Relaxed crystal structures

LiSnP (P63mc), relaxed in r2SCAN:
{"group": "P6_3mc", "cell": {"a": 3.846, "c": 10.574}, "sites": [["Sn", "2a", 0, 0, 0], ["P", "2b", "1/3", "2/3", 0.1299], ["Li", "2b", "1/3", "2/3", 0.7662]]}

LiSnP (R-3m), relaxed in r2SCAN:
{"group": "R-3m", "cell": {"a": 3.835, "c": 31.714}, "sites": [["Li", "3a", 0, 0, 0], ["Li", "3b", 0, 0, 0.5], ["P", "6c", 0, 0, 0.3879], ["Sn", "6c", 0, 0, 0.7632]]}

LiSnP (P3m1), relaxed in r2SCAN:
{"group": "P3m1", "cell": {"a": 3.827, "c": 5.401}, "sites": [["Sn", "1a", 0, 0, 0], ["P", "1b", "1/3", "2/3", 0.2569], ["Li", "1c", "2/3", "1/3", 0.5173]]}

LiSnP (R3m), relaxed in r2SCAN:
{"group": "R3m", "cell": {"a": 3.862, "c": 16.906}, "sites": [["Sn", "3a", 0, 0, 0], ["P", "3a", 0, 0, 0.4148], ["Li", "3a", 0, 0, 0.8269]]}

LiPbP (P63mc), relaxed in r2SCAN:
{"group": "P6_3mc", "cell": {"a": 4.094, "c": 9.657}, "sites": [["Pb", "2a", 0, 0, 0], ["P", "2b", "1/3", "2/3", 0.1533], ["Li", "2b", "1/3", "2/3", 0.7452]]}

LiSnP (R3m), relaxed in r2SCAN:
{"group": "R3m", "cell": {"a": 3.853, "c": 32.864}, "sites": [["Sn", "3a", 0, 0, 0], ["P", "3a", 0, 0, 0.7084], ["Li", "3a", 0, 0, 0.4171], ["Sn", "3a", 0, 0, 0.1617], ["P", "3a", 0, 0, 0.5372], ["Li", "3a", 0, 0, 0.9117]]}

LiGeP (P63mc), relaxed in r2SCAN:
{"group": "P6_3mc", "cell": {"a": 3.584, "c": 10.144}, "sites": [["Ge", "2a", 0, 0, 0], ["P", "2b", "1/3", "2/3", 0.1177], ["Li", "2b", "1/3", "2/3", 0.797]]}

Li3Sn3AsP2 (P31m), relaxed in r2SCAN:
{"group": "P31m", "cell": {"a": 6.704, "c": 5.41}, "sites": [["Sn", "3c", 0.3424, 0, 0], ["As", "1a", 0, 0, 0.2631], ["P", "2b", "1/3", "2/3", 0.2582], ["Li", "3c", 0.641, 0, 0.5231]]}
